LuCoH6 (R-3m)

This crystal was derived from LaCoH6 (R-3m; itself a constructed crystal) by replacing La by Lu.

Structure relaxed by r2SCAN in our DFT code. Also run on that structure: the hybrid HSE06 (VASP). Relaxed separately: PBEsol (VASP) and the machine-learned potential SevenNet-l3i5.

Computing times, on virtual CPUs of a shared AMD EPYC server
Method | k-points | One run
r2SCAN (our DFT code) | 7×7×7 | 20 s on 1 CPU
PBEsol (VASP) | 7×7×7 | not given
TPSS (VASP) | 7×7×7 | not given
r2SCAN0 (VASP) | 4×4×4 | not given
HSE06 (VASP) | 4×4×4 | not given
HSE06+BSE (VASP) | 7×7×7 | not given
SevenNet-l3i5 | n/a | under 1 s on 1 CPU
One run is the wall time to compute the 8-atom cell from scratch, at fixed geometry with those k-points, plus any analysis of its bands, orbitals and charges, which differs between methods. The time of a method with +BSE in its name includes its semilocal bands and screening, but not the run whose gap it borrows.

The properties listed below are for a state with no moment on Co. A review of the runs doubts the volume per atom and band gap from TPSS (VASP), as the cell may not be fully relaxed.

The crystal is trigonal (R-3m). Its primitive cell in extended XYZ format, in Å:
8
Lattice="-2.0999 1.2124 3.6507 0 -2.4248 3.6507 2.0999 1.2124 3.6507" pbc="T T T"
H 0 1.242 4.64
H 0 -1.242 6.312
H -1.076 -0.621 4.64
H 1.076 0.621 6.312
H 1.076 -0.621 4.64
H -1.076 0.621 6.312
Co 0 0 5.476
Lu 0 0 0

Co has 6 H at 1.50 Å.

Property | r2SCAN | HSE06 | PBEsol | SevenNet-l3i5
Band gap (eV) | 1.59 | 2.16 | 0.89 | n/a
Formation energy (eV/atom) | −0.359 | n/a | −0.386 | −0.271
Volume per atom (Å³) | 6.97 | n/a | 6.72 | 7.04
Mean static permittivity | 40.1 | n/a | 44.9 | n/a
Bulk modulus (GPa) | n/a | n/a | 95 | 113
Harmonic-mean electron mass (m_e) | 0.648 | n/a | 0.645 | n/a

In r2SCAN the gap is indirect; the valence edge is mainly H s; the conduction edge is mainly Co d and Lu d. GAM in the program VASP disagrees on the formation energy, giving 0.048 eV/atom. r2SCAN0 typically makes a semiconductor's gap 0.7 eV too wide. The hybrid r2SCAN0 in the program VASP disagrees on the band gap, giving 3.21 eV.

At 0 K, r2SCAN finds no imaginary vibration at the zone centre, though GAM in the program VASP finds a vibration that is very soft or unstable.